Relaxed structures: Fm-3m Al(110) on Pm-3m HfRu(110)

4 cells of Al(110) on 3 of HfRu(110), with [1-10] along [1-11]; the film is strained by −0.9% and −0.9% in the plane and +1.0% along its normal. The learned potential PET-MAD placed the film on the substrate, for up to three pairs of terminations. DFT then relaxed up to 6 Å on each side of the interface, with the rest of the substrate held and the rest of the film rigid, and the same atoms of each slab alone.

The interface (Al36Hf18Ru18), relaxed in r2SCAN+rVV10:
72
Lattice="3.2194 4.553 0 -6.4389 4.553 0 0 0 38.4" pbc="T T F"
Hf -3.214 2.275 6.684
Hf 0.005 2.275 6.684
Hf -3.214 6.828 6.684
Ru -4.824 4.545 6.907
Ru -1.604 4.545 6.907
Ru 1.615 4.545 6.907
Ru -1.609 2.274 9.024
Hf -6.435 4.551 8.975
Hf -3.216 4.551 8.975
Hf 0.004 4.551 8.975
Ru -4.829 6.827 9.024
Ru -1.609 6.827 9.024
Hf -3.219 2.276 11.309
Hf 0 2.276 11.309
Ru -4.829 4.553 11.309
Ru -1.61 4.553 11.309
Ru 1.61 4.553 11.309
Hf -3.219 6.829 11.309
Hf 0.001 0.001 13.573
Ru -1.607 2.275 13.585
Ru 1.61 2.277 13.591
Hf 0.002 4.549 13.571
Hf -3.22 4.558 13.571
Ru -1.611 6.832 13.585
Hf -3.218 2.278 15.836
Hf 0.009 2.266 15.864
Ru -4.83 4.558 15.874
Ru -1.608 4.554 15.852
Ru 1.614 4.551 15.874
Hf -3.225 6.843 15.866
Ru -1.628 2.268 18.1
Hf -0.03 4.548 18.128
Hf -3.186 4.564 18.131
Ru -1.588 6.842 18.1
Ru 1.612 2.28 18.184
Hf -6.435 4.556 18.186
Al -0.2 2.158 20.194
Al -3.211 2.288 20.227
Al -3.018 6.965 20.198
Al 1.289 4.385 20.522
Al -4.498 4.736 20.53
Al -1.604 4.568 20.638
Al 1.595 2.291 22.24
Al -3.214 9.1 22.199
Al -1.718 6.523 22.636
Al -1.43 2.65 22.66
Al -3.875 4.526 23.299
Al 0.685 4.663 23.292
Al 0.02 0.065 24.806
Al -3.199 2.325 24.78
Al 1.638 2.335 24.823
Al -1.593 4.608 24.762
Al -0.784 2.331 26.216
Al -4.003 4.608 26.216
Al 0.826 4.608 26.216
Al -2.394 6.884 26.216
Al 0.021 0.054 27.664
Al -3.199 2.331 27.664
Al 1.631 2.331 27.664
Al -1.589 4.607 27.664
Al -0.783 2.329 29.049
Al -4.003 4.606 29.049
Al 0.827 4.606 29.049
Al -2.393 6.882 29.049
Al 0.018 0.048 30.523
Al -3.201 2.324 30.523
Al 1.628 2.324 30.523
Al -1.592 4.601 30.523
Al -0.788 2.324 31.865
Al -4.008 4.601 31.865
Al 0.822 4.601 31.865
Al -2.398 6.877 31.865

The strained slab of Fm-3m Al(110) alone (Al36), relaxed in r2SCAN+rVV10:
36
Lattice="3.2194 4.553 0 -6.4389 4.553 0 0 0 25.6" pbc="T T F"
Al -0.764 2.361 7.153
Al -3.983 4.637 7.153
Al 0.846 4.637 7.153
Al -2.373 6.914 7.153
Al 0.041 0.084 8.455
Al -3.178 2.361 8.455
Al 1.651 2.361 8.455
Al -1.568 4.637 8.455
Al -0.764 2.361 9.923
Al -3.983 4.637 9.923
Al 0.846 4.637 9.923
Al -2.373 6.914 9.923
Al 0.041 0.084 11.325
Al -3.178 2.361 11.325
Al 1.651 2.36 11.325
Al -1.569 4.637 11.325
Al -0.764 2.36 12.792
Al -3.983 4.637 12.792
Al 0.846 4.637 12.792
Al -2.374 6.913 12.792
Al 0.041 0.083 14.239
Al -3.179 2.36 14.239
Al 1.651 2.36 14.239
Al -1.569 4.636 14.239
Al -0.763 2.358 15.625
Al -3.983 4.635 15.625
Al 0.847 4.635 15.625
Al -2.373 6.911 15.625
Al 0.038 0.077 17.099
Al -3.181 2.353 17.099
Al 1.648 2.353 17.099
Al -1.572 4.63 17.099
Al -0.768 2.353 18.44
Al -3.987 4.63 18.44
Al 0.842 4.63 18.44
Al -2.378 6.906 18.44
